Relaxed structures: amorphous Ga51Si30Zn19 oxide

A learned potential made each cell by melting and quenching, and DFT then relaxed it at 0 K.

A cell of the glass, with its volume free (Ga20O61Si12Zn7), relaxed in r2SCAN+rVV10:
100
Lattice="10.6349 0 0 0 10.6349 0 0 0 10.6349" pbc="T T T"
O 7.54 0.638 0.1
O 5.377 7.06 0.109
Zn 1.649 1.363 0.155
Si 10.379 9.446 0.223
O 1.049 3.106 0.304
Ga 4.112 5.858 0.5
O 10.151 5.133 0.633
O 10.214 0.376 0.682
Ga 4.69 0.527 0.658
Si 6.027 8.426 0.685
O 9.033 2.693 0.792
Si 8.745 1.107 1.047
O 4.973 4.273 0.953
Si 10.382 3.567 1.062
O 4.999 9.504 1.199
O 3.008 0.995 1.429
Zn 8.679 6.978 1.359
O 10.005 8.43 1.43
O 2.751 6.702 1.503
O 7.029 8.015 1.891
O 5.194 1.665 2.064
O 8.334 0.666 2.539
O 10.507 3.559 2.705
O 2.223 4.587 2.786
Si 3.594 1.691 2.888
Ga 5.575 4.105 2.85
O 8.355 5.834 2.855
Si 2.163 6.185 2.965
O 0.594 6.626 3.054
Zn 6.567 1.248 3.305
O 1.997 2.036 3.403
O 5.487 5.931 3.442
Si 1.316 3.456 3.547
Ga 10.451 8.251 3.522
O 6.972 3.196 3.635
Ga 7.195 7.087 3.568
O 4.188 3.128 3.677
Zn 9.841 5.217 3.832
O 3.959 0.474 3.961
O 8.657 8.394 3.958
O 0.034 10.099 4.037
Ga 8.64 10.274 4.113
O 2.926 6.658 4.325
O 6.757 10.373 4.617
O 0.807 4.049 4.937
Ga 4.661 6.214 5.133
O 8.788 1.12 5.183
Zn 7.918 2.882 5.245
O 0.643 8.141 5.297
O 6.903 6.859 5.427
Si 3.606 0.166 5.498
Zn 4.737 2.852 5.543
Si 0.664 9.891 5.596
O 9.53 5.758 5.716
O 2.347 9.81 5.661
Ga 2.047 7.329 6.145
Si 6.362 0.182 6.17
O 0.73 0.938 6.21
O 6.289 1.846 6.212
O 4.719 4.671 6.161
O 3.352 1.617 6.253
Si 8.096 6.207 6.341
O 4.856 10.166 6.284
O 9.383 3.098 6.613
O 3.866 7.273 6.56
Ga 0.144 4.425 6.656
O 9.997 9.713 6.715
Ga 9.588 1.07 6.798
O 7.466 4.807 6.913
O 1.517 5.755 7.027
Ga 1.921 1.729 7.391
O 7.21 10.173 7.394
O 8.532 7.275 7.583
Ga 5.765 4.703 7.726
O 1.426 3.413 7.81
O 1.439 8.403 7.782
Ga 10.191 8.299 7.977
Ga 2.601 4.793 8.213
O 5.825 6.539 8.205
Ga 8.387 3.26 8.25
Ga 4.24 7.466 8.378
O 8.855 1.421 8.476
O 4.231 4.053 8.706
O 9.682 4.555 8.67
O 1.871 0.742 8.94
Ga 2.284 9.61 8.899
O 6.752 3.655 9.043
Ga 7.254 7.315 9.005
O 3.962 9.054 9.12
Ga 7.823 10.522 9.092
O 0.046 6.893 9.415
O 3.054 6.214 9.496
O 9.485 9.339 9.456
O 4.853 1.421 9.76
Si 9.692 5.678 9.801
O 6.892 8.858 9.927
Ga 5.253 3.131 10.041
O 8.222 6.288 10.181
Zn 1.634 7.217 10.534
O 1.324 9.175 10.518

A cell of the glass, with its volume free (Ga20O61Si12Zn7), relaxed in r2SCAN+rVV10:
100
Lattice="10.8579 0 0 0 10.8579 0 0 0 10.8579" pbc="T T T"
O 6.244 2.92 0.346
O 0.467 0.082 0.366
O 7.778 0.739 0.362
O 5.552 5.662 0.693
Zn 9.472 1.654 0.869
Si 9.231 7.87 0.912
Si 3.858 9.74 0.898
O 1.057 2.407 1.048
O 9.315 3.59 1.155
O 10.821 8.111 1.171
Zn 1.762 7.14 1.32
O 5.127 8.816 1.277
O 1.237 5.306 1.547
O 2.462 9.052 1.546
O 4.121 0.334 1.632
Ga 2.953 1.891 1.602
Ga 5.552 3.977 1.577
O 8.661 6.53 1.715
Ga 0.755 9.77 1.7
Ga 5.04 7.121 1.846
Ga 0.153 3.864 1.882
O 8.399 8.959 1.855
Zn 7.475 10.765 2.044
O 3.851 3.5 2.129
O 3.403 6.498 2.198
Ga 8.421 4.692 2.325
O 9.349 0.702 2.521
Ga 2.67 4.864 2.712
O 6.761 4.21 2.927
Ga 7.877 7.706 3.106
O 6.262 6.923 3.166
O 2.494 1.207 3.303
O 1.311 3.46 3.416
O 9.903 4.764 3.413
O 6.387 0.141 3.527
O 0.259 9.855 3.511
Zn 4.432 0.296 3.684
Si 10.077 0.248 3.869
Si 1.544 2.087 4.271
O 2.184 5.512 4.408
O 0.063 1.47 4.519
Ga 0.355 5.373 4.574
Zn 6.014 3.825 4.814
O 7.968 7.572 4.913
O 8.872 10.7 4.882
Ga 6.997 1.034 5
O 5.209 1.988 5.013
O 5.279 8.617 5.021
O 7.756 2.739 5.063
O 5.015 5.521 5.192
Ga 6.128 7.022 5.153
O 10.73 7.064 5.236
Zn 0.925 8.747 5.232
O 3.503 10.493 5.281
O 2.721 7.949 5.434
O 2.19 2.315 5.746
Ga 3.288 6.116 5.732
Si 3.927 9.03 5.778
O 10.767 4.269 5.938
Ga 9.082 3.564 5.951
O 8.118 5.197 6.232
Ga 9.179 6.92 6.178
Ga 3.923 1.886 6.342
O 0.146 10.009 6.469
O 7.252 0.311 6.73
Ga 9.015 10.271 6.684
Zn 0.882 3.168 7.149
O 6.337 7.027 7.197
O 9.782 2.495 7.356
O 4.324 3.37 7.358
O 2.906 5.623 7.41
O 8.865 8.517 7.365
O 4.193 8.649 7.372
O 4.222 0.541 7.597
Ga 7.502 5.696 7.904
Ga 5.998 0.045 8.031
Si 3.278 4.259 8.232
O 9.305 6.332 8.198
Si 5.463 8.055 8.196
Ga 0.475 10.139 8.275
O 9.528 0.123 8.421
O 1.943 3.439 8.622
Si 9.378 1.734 8.711
O 6.396 9.26 8.666
Si 9.548 7.869 8.756
O 1.532 0.607 8.929
O 0.173 8.456 8.939
O 7.901 2.205 9.159
Ga 3.555 0.582 9.318
O 6.682 4.993 9.288
O 5.038 7.123 9.453
O 5.631 0.978 9.603
O 4.027 4.684 9.642
O 10.462 2.065 9.896
Si 5.319 5.595 9.914
O 8.802 7.928 10.215
O 3.628 9.842 10.171
Si 6.844 1.739 10.348
Si 1.1 1.435 10.446
O 2.798 1.708 10.579

A cell of the glass, with its volume free (Ga20O61Si12Zn7), relaxed in r2SCAN+rVV10:
100
Lattice="10.7452 0 0 0 10.7452 0 0 0 10.7452" pbc="T T T"
O 0.611 7.839 0.024
O 2.138 1.588 0.25
O 10.09 2.599 0.287
O 6.597 4.108 0.442
Si 0.15 9.353 0.621
O 5.739 7.351 0.772
Ga 7.364 8.467 0.848
O 7.57 1.196 0.941
O 4.206 10.072 0.946
Zn 8.265 4.868 0.997
Ga 2.992 8.778 1.24
O 0.494 4.846 1.277
O 8.606 6.758 1.302
O 9.597 9.143 1.524
O 1.456 9.866 1.482
Ga 9.174 1.819 1.635
O 4.819 1.901 1.563
Zn 5.434 5.427 1.563
Zn 6.586 2.682 1.841
Ga 1.6 1.116 1.907
Si 4.454 0.394 2.086
O 2.214 3.147 2.346
O 8.435 3.463 2.436
Si 1.563 4.612 2.434
O 2.795 5.678 2.445
O 10.653 1.342 2.696
Ga 9.13 7.721 2.827
O 7.497 8.897 2.764
O 5.481 3.968 2.912
O 3.138 0.847 3.002
Ga 3.916 2.806 2.994
O 3.126 8.182 2.959
O 5.626 10.709 3.092
O 8.06 0.911 3.402
Si 3.445 6.745 3.528
O 5.012 6.368 3.636
Si 7.107 10.312 3.575
O 0.036 7.829 3.722
O 0.91 4.713 3.931
O 8.731 6.032 3.882
Ga 8.447 4.234 4.141
Ga 9.658 1.302 4.343
Zn 10.538 6.155 4.62
O 3.795 3.607 4.705
Ga 5.326 4.801 4.663
O 9.808 10.355 4.893
O 9.667 3.05 5.03
Ga 0.396 9.11 5.015
O 2.766 6.288 5.059
O 6.959 9.964 5.142
Ga 2.23 4.333 5.247
O 6.961 4.117 5.303
O 1.89 9.928 5.46
O 4.137 8.179 6.172
O 10.01 5.541 6.414
O 4.881 5.637 6.393
O 10.013 8.194 6.353
Zn 8.752 9.805 6.432
O 5.368 1.722 6.476
Si 3.649 6.713 6.511
Ga 5.961 10.682 6.539
O 8.026 1.604 6.708
O 1.493 3.666 6.673
Ga 10.455 3.721 6.686
Ga 6.714 2.907 6.752
Ga 3.013 9.508 6.787
Si 9.626 6.9 7.263
O 10.132 0.354 7.504
O 4.41 10.383 7.546
Zn 6.438 5.867 7.624
O 8.03 6.969 7.59
O 7.244 9.854 7.616
O 2.671 6.566 7.777
Si 9.067 1.506 7.962
O 9.719 2.973 8.138
Zn 4.283 1.433 8.189
O 6.43 4.038 8.187
O 1.818 9.236 8.255
O 1.962 1.411 8.45
Ga 0.805 0.005 8.646
O 10.601 6.942 8.587
O 5.58 7.35 8.849
Ga 7.051 8.531 8.782
Ga 1.695 7.562 9.037
O 8.376 1.006 9.306
O 3.751 2.993 9.253
O 5.872 1.643 9.625
Si 2.253 2.474 9.668
O 1.288 3.805 9.73
Ga 5.47 3.628 9.76
O 8.321 8.051 9.988
Si 7.073 0.719 10.195
O 9.564 5.045 10.198
Si 4.763 6.957 10.224
O 10.659 10.383 10.18
Ga 9.709 6.907 10.345
O 4.538 5.364 10.369
O 3.269 7.706 10.407
O 6.703 9.863 10.373
Si 10.734 4 10.667
